Relaxed point defects in Sr4Zr3O10 (Pbca)

Each is one defect in a periodic cell, named by the atoms that it adds and removes. Nearby atoms may have rearranged, and its site needn't be the most stable one. Unless it was free, the lattice is the bulk crystal's, which may come from another functional.

Zr in place of one O atom (O159Sr64Zr49, charge +6), loosely relaxed in r2SCAN:
272
Lattice="0 11.6633 0 -11.6338 5.8316 0 0 0 29.1255" pbc="T T T"
O -1.304 1.646 0.322
O -7.493 4.544 0.321
O -1.291 7.468 0.318
O -7.437 10.379 0.325
O -1.65 10.404 0.262
O -7.121 13.289 0.305
O -1.641 4.551 0.378
O -7.107 7.467 0.352
Sr -0.026 3.047 1.922
Sr -5.923 3.058 1.946
Sr -2.95 6.038 1.89
Sr -0.048 8.938 1.93
Sr -8.659 11.803 1.946
Sr -2.884 11.819 1.906
O -5.426 5.642 2.03
O -11.293 5.809 2.047
Sr -8.751 6.008 1.956
O -9.178 8.724 2.046
O -3.264 8.77 2
Sr -5.831 8.907 1.988
O -3.356 2.86 2.088
O -11.227 11.658 2.089
O -5.398 11.659 2.064
O -9.195 14.402 2.076
O -7.501 4.546 3.79
O -7.202 7.452 3.762
O -7.401 10.38 3.845
O -1.655 10.451 3.835
O -1.302 1.73 3.942
O -7.166 13.304 3.862
Zr -2.977 2.989 4.011
O -1.651 4.614 3.974
Zr -5.922 5.844 4.026
O -1.387 7.434 3.99
Zr -2.964 8.885 3.996
Zr -11.611 11.697 4.009
Zr -11.632 5.853 4.068
O -4.411 7.342 4.095
Zr -8.737 8.785 4.051
Zr -5.802 11.734 4.109
Zr -8.803 14.577 4.123
O -10.403 15.898 4.338
O -10.057 7.176 4.365
O -10.361 10.11 4.405
O -4.495 10.165 4.396
O -4.482 4.338 4.487
O -4.212 13.098 4.569
O -10.158 13.013 4.658
Sr -3.082 6.166 5.518
Sr -11.588 8.533 5.754
Sr -5.897 8.68 5.912
Sr -8.681 5.734 5.951
Sr -0.123 8.772 5.959
Sr -8.601 11.501 5.957
Sr -2.879 11.498 5.981
Sr -5.938 14.489 5.951
O -6.149 6.038 6.126
O -2.688 8.761 6.142
O -8.473 8.847 6.179
O -6.168 11.734 6.167
O -0.344 11.744 6.204
O -8.37 14.816 6.159
O -2.387 3.207 6.52
O -0.478 5.61 6.539
Zr -1.843 4.733 7.614
O -3.278 5.963 8.123
O -5.653 2.846 8.402
O -9.006 5.912 8.389
O -5.616 8.792 8.408
O -3.354 11.585 8.422
O -8.71 11.803 8.408
O -11.167 14.585 8.394
Sr -5.787 5.651 8.516
Sr -8.606 14.481 8.531
Sr -8.41 8.503 8.569
Sr -3.053 8.72 8.551
Sr -5.896 11.469 8.552
Sr -11.521 17.209 8.578
Sr -3.277 2.32 8.675
Sr -11.061 12.075 8.711
O -1.358 4.168 9.434
O -1.274 1.356 9.97
O -1.254 7.069 10.105
O -1.557 10.017 10.119
O -7.028 7.032 10.212
O -7.41 4.189 10.251
O -7.422 9.933 10.319
O -6.996 12.857 10.404
O -4.298 4.373 10.517
Zr -8.685 5.799 10.465
Zr -2.845 5.842 10.541
O -10.016 7.533 10.528
Zr -5.788 8.685 10.527
O -10.395 10.374 10.499
Zr -8.602 11.611 10.545
Zr -2.869 11.558 10.526
Zr -5.826 14.537 10.525
Zr -11.606 14.592 10.517
Zr -11.629 8.713 10.6
O -4.117 7.35 10.703
O -9.973 13.24 10.731
O -4.43 10.244 10.805
O -4.187 13.187 10.813
O -10.351 16.222 10.759
O -2.367 5.548 12.424
O -0.46 2.862 12.463
O -8.376 5.801 12.514
O -6.175 8.537 12.535
O -0.389 8.63 12.509
O -2.412 11.546 12.513
O -6.159 14.594 12.541
Sr -5.848 5.903 12.638
Sr -8.648 8.815 12.641
Sr -2.91 8.885 12.648
O -8.348 11.459 12.551
Sr -11.492 11.834 12.627
Sr -5.777 11.78 12.613
Sr -8.715 14.721 12.615
Sr -3.01 2.962 12.69
Sr -11.559 5.891 12.679
O -4.496 4.494 14.235
O -10.026 7.423 14.212
O -4.145 7.382 14.202
O -4.495 10.312 14.221
O -9.969 13.254 14.237
O -10.351 10.331 14.257
O -4.208 13.214 14.274
O -10.328 16.152 14.273
Zr -8.725 5.809 14.637
Zr -2.883 5.769 14.628
Zr -5.765 8.689 14.622
Zr -8.71 11.608 14.64
Zr -2.891 11.612 14.63
Zr -11.601 14.525 14.629
Zr -5.809 14.55 14.643
Zr -11.608 8.718 14.667
O -1.23 1.207 14.831
O -7.47 4.142 14.85
O -1.204 7.002 14.792
O -7.056 12.878 14.837
O -1.663 4.086 14.867
O -7.047 7.035 14.859
O -7.437 9.942 14.858
O -1.637 9.939 14.852
O -5.388 3.015 16.626
O -9.15 5.941 16.624
O -3.278 5.904 16.602
O -11.198 8.813 16.626
O -5.362 8.796 16.619
O -9.127 11.725 16.63
O -3.29 11.716 16.621
O -11.222 14.612 16.625
Sr -2.872 2.733 16.696
Sr -5.821 5.67 16.689
Sr -0.014 5.665 16.691
Sr -8.666 8.581 16.692
Sr -2.848 8.572 16.693
Sr -5.824 11.482 16.673
Sr -0.027 11.477 16.687
Sr -8.692 14.401 16.676
O -1.258 1.266 18.385
O -7.447 4.185 18.375
O -1.621 4.18 18.382
O -7.08 7.102 18.382
O -1.259 7.094 18.396
O -7.427 10.016 18.38
O -1.618 10.013 18.395
O -7.074 12.929 18.374
Zr -5.808 2.916 18.726
Zr -8.722 5.832 18.727
Zr -2.897 5.823 18.736
Zr -11.617 8.743 18.746
Zr -5.793 8.742 18.728
Zr -8.712 11.659 18.734
Zr -2.899 11.66 18.734
Zr -11.615 14.571 18.74
O -4.555 4.573 18.932
O -4.141 7.48 18.932
O -10.367 10.398 18.944
O -4.55 10.399 18.935
O -9.958 13.316 18.945
O -4.149 13.318 18.926
O -10.372 16.23 18.926
O -9.966 7.488 18.959
Sr -0.041 0.146 20.582
Sr -2.859 3.063 20.587
Sr -5.863 5.978 20.583
Sr -0.039 5.977 20.589
Sr -8.653 8.899 20.586
Sr -2.849 8.897 20.583
Sr -5.852 11.816 20.581
Sr -8.665 14.737 20.587
O -8.356 5.708 20.745
O -2.536 5.703 20.748
O -6.159 8.619 20.744
O -8.341 11.538 20.749
O -6.168 14.463 20.744
O -0.366 2.795 20.753
O -0.349 8.623 20.754
O -2.542 11.549 20.751
O -11.259 5.73 22.948
O -3.286 8.634 22.941
O -3.29 2.812 22.954
O -5.475 5.715 22.956
O -9.073 8.648 22.954
O -11.257 11.548 22.953
O -5.466 11.571 22.958
O -9.077 14.467 22.958
Sr -5.777 3.077 23.141
Sr -8.772 5.999 23.138
Sr -2.979 5.99 23.132
Sr -11.569 8.908 23.137
Sr -5.771 8.917 23.138
Sr -8.769 11.825 23.138
Sr -2.972 11.833 23.137
Sr -11.569 14.744 23.139
O -1.264 1.67 24.745
O -1.658 4.583 24.739
O -1.262 7.494 24.735
O -1.654 10.415 24.74
O -7.481 4.585 24.777
O -7.075 7.506 24.763
O -7.469 10.419 24.77
O -7.078 13.336 24.779
Zr -0.009 0.021 24.972
Zr -2.909 2.938 24.976
Zr -5.834 5.85 24.987
Zr -0.013 5.846 24.972
Zr -8.721 8.769 24.988
Zr -2.906 8.765 24.963
Zr -5.822 11.684 24.992
Zr -8.729 14.596 24.992
O -4.551 4.205 25.321
O -9.999 7.12 25.306
O -4.189 7.119 25.299
O -10.367 10.033 25.312
O -4.545 10.035 25.308
O -10.011 12.949 25.315
O -4.179 12.953 25.316
O -10.374 15.864 25.309
Sr -8.765 5.681 27.04
Sr -2.975 5.698 27.023
Sr -11.594 8.607 27.027
Sr -5.804 8.61 27.033
O -2.49 8.836 27.047
Sr -8.744 11.531 27.037
Sr -2.94 11.52 27.029
Sr -11.601 14.431 27.031
Sr -5.824 14.437 27.037
O -2.48 3.044 27.077
O -6.244 5.943 27.08
O -0.449 5.919 27.075
O -8.325 8.86 27.083
O -6.224 11.777 27.081
O -0.414 11.788 27.062
O -8.356 14.681 27.089
O -4.581 4.165 28.814
O -9.981 7.087 28.844
O -4.573 10.005 28.818
O -10.003 12.901 28.812
O -4.15 12.923 28.844
O -4.171 7.079 28.874
O -10.409 9.999 28.864
O -10.427 15.819 28.883
Zr -2.908 8.762 29.04
Zr -0.022 0.019 29.063
Zr -2.917 2.937 29.051
Zr -5.856 5.826 29.092
Zr -0.026 5.835 29.055
Zr -8.72 8.757 29.091
Zr -5.815 11.67 29.09
Zr -8.759 14.569 29.104

Zr in place of one O atom (O159Sr64Zr49, charge -2), loosely relaxed in r2SCAN:
272
Lattice="0 11.6633 0 -11.6338 5.8316 0 0 0 29.1255" pbc="T T T"
Zr -0.014 0.015 0.009
Zr -2.936 2.891 0.007
Zr -2.907 8.717 0.009
Zr -11.612 8.775 0.011
Zr -8.779 8.802 0.009
O -1.709 4.586 0.199
O -1.611 1.318 0.257
O -7.478 4.572 0.33
O -1.355 7.411 0.35
O -7.046 7.478 0.266
O -1.594 10.263 0.338
O -7.515 10.448 0.279
O -7.097 13.323 0.331
Sr -5.855 3.094 2.002
Sr -8.696 6.031 1.997
Sr -2.819 5.965 2.008
Sr -0.038 8.838 1.983
Sr -5.919 8.907 2.009
Sr -2.9 11.748 2.027
Sr -8.703 11.844 2.013
O -3.354 2.85 2.072
O -11.206 5.638 2.083
O -5.384 5.765 2.066
O -3.37 8.654 2.078
O -5.435 11.563 2.06
O -11.273 11.714 2.149
O -9.14 14.48 2.076
O -8.869 8.641 2.159
Sr -11.348 9.06 2.543
O -7.466 4.621 3.819
O -1.25 1.652 3.872
O -1.615 4.582 3.917
O -1.25 7.551 3.89
O -1.654 10.416 3.862
O -7.48 10.479 3.896
O -7.04 13.374 3.851
O -6.986 7.522 3.96
Zr -2.904 2.907 4.1
Zr -5.773 5.823 4.122
Zr -2.938 8.751 4.122
Zr -5.796 11.684 4.127
Zr -8.713 14.604 4.132
Zr -11.611 17.476 4.106
Zr -8.635 8.762 4.209
Zr -11.614 11.749 4.199
O -4.534 4.181 4.403
O -4.129 7.082 4.444
O -10.004 7.168 4.39
O -4.573 10.026 4.406
O -4.138 12.922 4.381
O -10.319 10.075 4.55
O -9.964 12.98 4.487
O -10.331 15.884 4.466
Sr -0.075 2.726 6.028
Sr -2.862 5.636 6.014
Sr -8.637 5.691 5.985
Sr -5.784 8.556 6.031
Sr -0.095 8.667 6.008
Sr -8.626 11.535 6.014
Sr -2.841 11.524 5.99
Sr -5.838 14.445 6
O -2.562 2.998 6.206
O -6.132 5.888 6.209
O -2.594 8.916 6.209
O -6.141 11.835 6.205
O -0.348 11.766 6.205
O -8.301 14.738 6.201
O -0.417 6.049 6.251
O -8.255 8.853 6.266
O -5.434 3.03 8.421
O -9.076 5.944 8.408
O -3.283 5.951 8.42
O -11.255 8.864 8.409
O -5.415 8.87 8.43
O -9.08 11.796 8.414
O -3.265 11.788 8.415
O -11.257 14.713 8.414
Sr -8.763 14.432 8.547
Sr -2.954 2.747 8.569
Sr -5.764 5.652 8.569
Sr -8.76 8.586 8.582
Sr -2.938 8.582 8.564
Sr -11.567 11.517 8.565
Sr -5.749 11.501 8.558
Sr -11.566 17.335 8.565
O -1.234 1.253 10.197
O -7.473 4.165 10.197
O -1.655 4.169 10.192
O -7.053 7.086 10.196
O -1.236 7.085 10.196
O -7.467 10.003 10.198
O -1.655 9.999 10.201
O -7.045 12.911 10.199
Zr 0.001 2.917 10.444
Zr -8.708 5.829 10.445
Zr -2.895 5.829 10.446
Zr -5.808 8.748 10.45
Zr -8.705 11.666 10.444
Zr -2.892 11.661 10.446
Zr -11.63 14.581 10.446
Zr -5.814 14.574 10.45
O -4.552 4.575 10.778
O -9.974 7.491 10.768
O -4.154 7.492 10.785
O -10.364 10.407 10.766
O -4.549 10.412 10.781
O -9.972 13.327 10.767
O -4.153 13.325 10.775
O -10.369 16.243 10.773
O -0.415 2.821 12.519
Sr -2.929 3.092 12.523
O -8.294 5.732 12.521
O -2.472 5.727 12.523
Sr -11.597 6.013 12.52
Sr -5.782 6.011 12.523
O -6.238 8.65 12.524
O -0.414 8.648 12.521
Sr -8.747 8.927 12.521
Sr -2.926 8.928 12.525
O -8.298 11.567 12.522
O -2.473 11.568 12.523
Sr -11.596 11.841 12.52
Sr -5.784 11.84 12.522
O -6.238 14.478 12.523
Sr -8.748 14.757 12.522
O -4.568 4.589 14.248
O -9.964 7.507 14.247
O -4.148 7.504 14.247
O -4.567 10.421 14.247
O -4.148 13.336 14.248
O -10.385 16.254 14.249
O -10.386 10.422 14.25
O -9.964 13.338 14.25
Zr -5.812 2.92 14.563
Zr -8.721 5.837 14.563
Zr -2.903 5.835 14.561
Zr -11.629 8.752 14.562
Zr -5.812 8.753 14.562
Zr -8.721 11.668 14.564
Zr -2.904 11.668 14.562
Zr -11.629 14.584 14.563
O -1.239 1.252 14.875
O -7.476 4.168 14.878
O -1.66 4.166 14.879
O -7.057 7.084 14.877
O -1.24 7.083 14.877
O -7.476 10 14.877
O -1.66 9.998 14.876
O -7.059 12.916 14.879
Sr -2.877 2.746 16.604
O -5.388 3.021 16.602
Sr -5.843 5.661 16.601
Sr -0.026 5.66 16.603
O -9.15 5.942 16.603
O -3.331 5.938 16.603
Sr -8.695 8.579 16.601
Sr -2.876 8.578 16.602
O -11.208 8.851 16.605
O -5.386 8.858 16.601
Sr -5.841 11.497 16.604
Sr -0.026 11.496 16.604
O -9.151 11.77 16.604
O -3.328 11.771 16.604
Sr -8.697 14.408 16.601
O -11.208 14.689 16.605
O -7.47 4.177 18.342
O -7.073 7.099 18.349
O -7.468 10.012 18.35
O -1.258 1.264 18.355
O -1.65 4.181 18.359
O -1.256 7.094 18.352
O -1.652 10.011 18.356
O -7.075 12.926 18.35
Zr -5.814 2.926 18.677
Zr -8.726 5.841 18.679
Zr -2.918 5.843 18.677
Zr -11.625 8.754 18.68
Zr -5.807 8.761 18.674
Zr -8.733 11.674 18.681
Zr -2.917 11.671 18.681
Zr -11.628 14.591 18.679
O -4.574 4.589 18.926
O -9.97 7.5 18.934
O -4.15 7.508 18.923
O -10.389 10.417 18.927
O -4.576 10.425 18.929
O -9.971 13.336 18.929
O -4.155 13.335 18.93
O -10.387 16.251 18.932
Sr -0.067 6.003 20.544
Sr -8.658 8.919 20.55
Sr -0.054 0.155 20.565
Sr -2.865 3.092 20.554
Sr -5.851 6.01 20.566
Sr -2.862 8.91 20.577
Sr -5.875 11.834 20.565
Sr -8.679 14.755 20.563
O -0.376 2.801 20.711
O -8.336 5.719 20.706
O -2.556 5.734 20.716
O -6.178 8.633 20.704
O -0.371 8.629 20.71
O -2.54 11.549 20.714
O -8.36 11.553 20.713
O -6.198 14.465 20.703
O -3.335 2.822 22.892
O -11.225 5.627 22.895
O -5.457 5.729 22.924
O -9.067 8.621 22.892
O -3.315 8.618 22.928
O -5.459 11.538 22.917
O -11.317 11.594 22.9
O -9.05 14.445 22.923
Sr -5.813 3.105 23.108
Sr -8.766 6.009 23.113
Sr -2.962 5.977 23.146
Sr -5.778 8.914 23.115
Sr -11.54 8.958 23.079
Sr -8.813 11.81 23.132
Sr -2.987 11.797 23.118
Sr -11.548 14.686 23.118
O -1.27 1.618 24.588
O -7.481 4.578 24.696
O -7.063 7.479 24.696
O -1.298 7.471 24.659
O -7.467 10.4 24.669
O -1.659 10.369 24.674
O -7.055 13.321 24.726
O -1.61 4.505 24.775
Zr -2.958 2.895 24.949
Zr -0.018 11.606 24.944
Zr -5.83 5.836 25.005
Zr -0.022 5.878 25.011
Zr -2.925 8.745 25.005
Zr -8.685 8.751 25.001
Zr -5.835 11.653 24.994
Zr -8.699 14.586 25.005
O -4.595 4.139 25.231
O -10.002 7.095 25.214
O -10.339 10.048 25.165
O -9.977 12.93 25.237
O -4.148 7.047 25.302
O -4.597 9.965 25.271
O -4.141 12.856 25.251
O -10.382 15.807 25.28
Sr -0.127 2.714 26.563
O -2.62 2.936 27.006
O -6.257 5.895 27.046
O -0.412 6.08 27.022
O -8.272 8.852 27.016
O -6.249 11.73 27.045
O -0.391 11.728 27.011
Sr -2.901 5.638 27.139
Sr -8.79 5.696 27.112
Sr -5.797 8.578 27.135
O -2.515 8.868 27.057
Sr -8.769 11.49 27.051
Sr -11.63 14.447 27.135
Sr -5.769 14.414 27.104
O -8.295 14.676 27.059
Sr -2.929 11.552 27.168
O -4.603 4.176 28.821
O -4.182 7.08 28.772
O -4.569 10.018 28.847
O -9.96 12.906 28.825
O -4.31 12.967 28.76
O -10.342 15.837 28.781
O -9.939 7.066 28.866
Zr -5.825 5.838 29.119
Zr -11.579 11.597 29.122
Zr -5.85 11.667 29.116
Zr -8.735 14.583 29.121

Zr in place of one O atom (O159Sr64Zr49, charge +3, atomic moments summing to 0.7 μB), loosely relaxed in r2SCAN:
272
Lattice="0 11.6633 0 -11.6338 5.8316 0 0 0 29.1255" pbc="T T T"
O -1.271 1.653 0.32
O -7.493 4.552 0.316
O -7.086 7.473 0.345
O -1.272 7.473 0.315
O -7.455 10.385 0.332
O -1.664 10.41 0.266
O -7.09 13.301 0.306
O -1.649 4.557 0.358
Sr -5.874 3.047 1.994
Sr -0.053 3.072 2.001
O -5.413 5.643 2.027
O -11.266 5.755 2.035
Sr -8.737 5.994 1.993
Sr -2.919 6.019 1.963
O -9.188 8.679 2.045
O -3.289 8.726 2.005
Sr -5.828 8.908 2.02
Sr -0.035 8.898 1.989
Sr -8.679 11.804 1.992
Sr -2.881 11.822 1.962
O -3.319 2.809 2.102
O -11.229 11.625 2.115
O -5.396 11.63 2.066
O -9.17 14.395 2.068
O -7.503 4.556 3.8
O -1.699 4.636 3.813
O -7.158 7.451 3.753
O -7.436 10.382 3.83
O -1.677 10.428 3.797
O -7.124 13.31 3.844
O -1.27 1.685 3.922
O -1.329 7.466 3.928
Zr -5.882 5.826 4.04
Zr -2.95 8.815 4.028
Zr -2.925 2.969 4.089
Zr -0.009 5.825 4.099
O -4.337 7.253 4.138
Zr -8.732 8.751 4.064
Zr -5.803 11.705 4.13
Zr -8.783 14.556 4.135
Zr -11.632 17.463 4.07
O -10.429 15.81 4.291
O -4.529 4.258 4.437
O -10.003 7.081 4.359
O -10.397 10.025 4.417
O -4.524 10.103 4.38
O -10.088 12.949 4.614
O -4.193 13.038 4.561
Sr -3.077 6.03 5.72
Sr -11.492 8.377 5.889
Sr -5.878 8.645 5.949
Sr -8.629 5.71 5.975
Sr -0.12 8.718 5.983
Sr -8.634 11.441 6
Sr -2.872 11.444 5.991
Sr -5.916 14.469 5.971
O -6.078 6.009 6.145
O -8.408 8.78 6.148
O -2.678 8.759 6.145
O -0.341 11.61 6.165
O -6.187 11.718 6.172
O -8.359 14.812 6.155
O -2.391 3.274 6.302
O -0.578 5.779 6.372
Zr -1.484 4.461 7.672
O -3.098 5.828 8.252
O -5.604 2.926 8.409
O -9.044 5.863 8.378
O -5.51 8.839 8.383
O -3.311 11.662 8.417
O -8.743 11.885 8.41
O -11.209 14.609 8.398
Sr -8.66 14.527 8.536
Sr -5.694 5.663 8.556
Sr -8.628 8.558 8.56
Sr -2.984 8.639 8.569
Sr -5.856 11.478 8.564
Sr -11.572 17.331 8.595
Sr -3.203 2.403 8.686
Sr -11.111 12.075 8.711
O -1.609 4.199 9.822
O -7.048 7.054 10.147
O -1.604 10.014 10.133
O -1.296 1.285 10.237
O -1.243 7.12 10.207
O -7.462 9.952 10.244
O -7.462 4.172 10.271
Zr -0.007 2.957 10.444
Zr -8.698 5.833 10.439
O -6.965 12.857 10.38
Zr -2.838 5.821 10.477
Zr -5.809 8.708 10.463
Zr -2.888 11.586 10.523
Zr -8.611 11.657 10.527
Zr -11.614 14.632 10.506
Zr -5.834 14.569 10.519
O -4.144 7.405 10.629
O -9.999 7.543 10.555
O -10.376 10.448 10.635
O -4.469 4.508 10.665
O -9.952 13.306 10.721
O -4.513 10.313 10.802
O -4.173 13.257 10.802
O -10.38 16.275 10.77
O -0.406 2.925 12.446
O -2.43 5.631 12.457
O -8.345 5.814 12.505
O -6.206 8.554 12.51
O -0.396 8.654 12.518
Sr -8.717 8.867 12.547
O -8.298 11.503 12.549
O -2.464 11.482 12.535
O -6.205 14.554 12.55
Sr -2.947 3.018 12.615
Sr -5.807 5.927 12.557
Sr -11.598 6.019 12.574
Sr -2.93 8.871 12.577
Sr -11.544 11.836 12.572
Sr -5.764 11.818 12.58
Sr -8.736 14.772 12.574
O -4.526 4.536 14.243
O -4.153 7.431 14.217
O -9.999 7.48 14.217
O -9.959 13.306 14.239
O -10.372 16.224 14.248
O -10.371 10.397 14.273
O -4.537 10.352 14.25
O -4.179 13.269 14.255
Zr -8.729 5.832 14.593
Zr -2.893 5.801 14.587
Zr -5.802 8.709 14.582
Zr -11.618 8.753 14.59
Zr -8.711 11.644 14.608
Zr -2.901 11.623 14.601
Zr -11.612 14.566 14.596
Zr -5.809 14.568 14.613
O -1.24 1.236 14.8
O -1.222 7.045 14.822
O -1.668 4.126 14.863
O -7.482 4.158 14.854
O -7.059 7.056 14.88
O -7.458 9.967 14.865
O -1.65 9.964 14.896
O -7.051 12.897 14.88
Sr -2.87 2.742 16.642
O -5.387 3.032 16.625
Sr -5.828 5.675 16.641
Sr -0.019 5.665 16.636
O -9.156 5.946 16.611
O -3.294 5.916 16.601
Sr -8.689 8.583 16.638
Sr -2.867 8.566 16.644
O -11.225 8.827 16.603
O -5.383 8.805 16.61
Sr -5.831 11.475 16.635
Sr -0.033 11.495 16.628
O -9.134 11.749 16.623
O -3.303 11.753 16.618
Sr -8.687 14.405 16.636
O -11.205 14.65 16.616
O -1.253 1.257 18.381
O -7.46 4.178 18.377
O -1.641 4.171 18.379
O -7.075 7.091 18.381
O -1.252 7.088 18.382
O -7.45 10.006 18.374
O -1.639 10.004 18.384
O -7.066 12.921 18.377
Zr -5.805 2.92 18.708
Zr -8.73 5.836 18.697
Zr -2.904 5.829 18.708
Zr -11.62 8.749 18.707
Zr -5.801 8.745 18.699
Zr -8.721 11.665 18.708
Zr -2.906 11.664 18.709
Zr -11.618 14.579 18.706
O -4.56 4.578 18.947
O -9.968 7.496 18.943
O -4.146 7.486 18.936
O -10.377 10.405 18.934
O -4.561 10.406 18.931
O -9.961 13.323 18.948
O -4.15 13.324 18.941
O -10.38 16.239 18.933
Sr -0.045 0.156 20.567
Sr -2.851 3.075 20.572
Sr -5.872 5.987 20.569
Sr -0.041 5.987 20.571
Sr -8.66 8.902 20.568
Sr -2.848 8.901 20.567
Sr -5.862 11.819 20.567
Sr -8.67 14.747 20.573
O -0.359 2.799 20.739
O -8.367 5.721 20.737
O -2.532 5.713 20.74
O -6.167 8.625 20.737
O -0.352 8.627 20.741
O -8.352 11.536 20.742
O -2.542 11.547 20.743
O -6.178 14.465 20.742
O -3.278 8.624 22.946
O -3.275 2.809 22.959
O -11.264 5.724 22.95
O -5.467 5.71 22.957
O -9.077 8.64 22.957
O -11.268 11.542 22.958
O -5.46 11.559 22.958
O -9.084 14.458 22.958
Sr -5.767 3.074 23.134
Sr -8.775 5.997 23.132
Sr -2.97 5.986 23.128
Sr -11.572 8.907 23.13
Sr -5.767 8.913 23.13
Sr -8.776 11.82 23.131
Sr -2.967 11.831 23.13
Sr -11.575 14.741 23.13
O -1.253 1.667 24.747
O -1.25 7.492 24.745
O -1.659 10.411 24.739
O -7.483 4.579 24.765
O -1.664 4.582 24.757
O -7.066 7.5 24.76
O -7.475 10.414 24.763
O -7.069 13.329 24.766
Zr -0.008 0.01 24.986
Zr -2.905 2.926 24.995
Zr -5.828 5.838 24.996
Zr -0.01 5.836 24.991
Zr -8.72 8.757 24.998
Zr -2.903 8.755 24.98
Zr -5.823 11.672 25
Zr -8.724 14.584 24.998
O -4.558 4.181 25.322
O -9.985 7.097 25.31
O -4.174 7.095 25.308
O -10.376 10.011 25.316
O -4.555 10.012 25.312
O -9.995 12.926 25.317
O -4.169 12.931 25.316
O -10.379 15.843 25.313
O -2.487 3.021 27.089
Sr -8.762 5.656 27.062
Sr -2.953 5.674 27.056
O -6.243 5.927 27.08
O -0.426 5.916 27.091
Sr -11.6 8.589 27.063
Sr -5.799 8.587 27.06
O -2.488 8.834 27.057
O -8.319 8.857 27.086
Sr -8.748 11.511 27.065
Sr -2.938 11.502 27.06
O -6.225 11.768 27.084
O -0.416 11.775 27.066
Sr -11.6 14.41 27.059
Sr -5.81 14.416 27.066
O -8.339 14.663 27.087
O -4.576 4.149 28.822
O -9.97 7.069 28.824
O -4.167 7.071 28.843
O -4.578 9.991 28.816
O -9.987 12.891 28.825
O -4.146 12.906 28.846
O -10.401 9.991 28.858
O -10.411 15.808 28.855
Zr -2.912 2.918 29.097
Zr -5.841 5.818 29.106
Zr -0.013 5.826 29.102
Zr -8.726 8.741 29.11
Zr -2.908 8.75 29.071
Zr -5.816 11.658 29.113
Zr -0.013 11.663 29.087
Zr -8.742 14.563 29.122
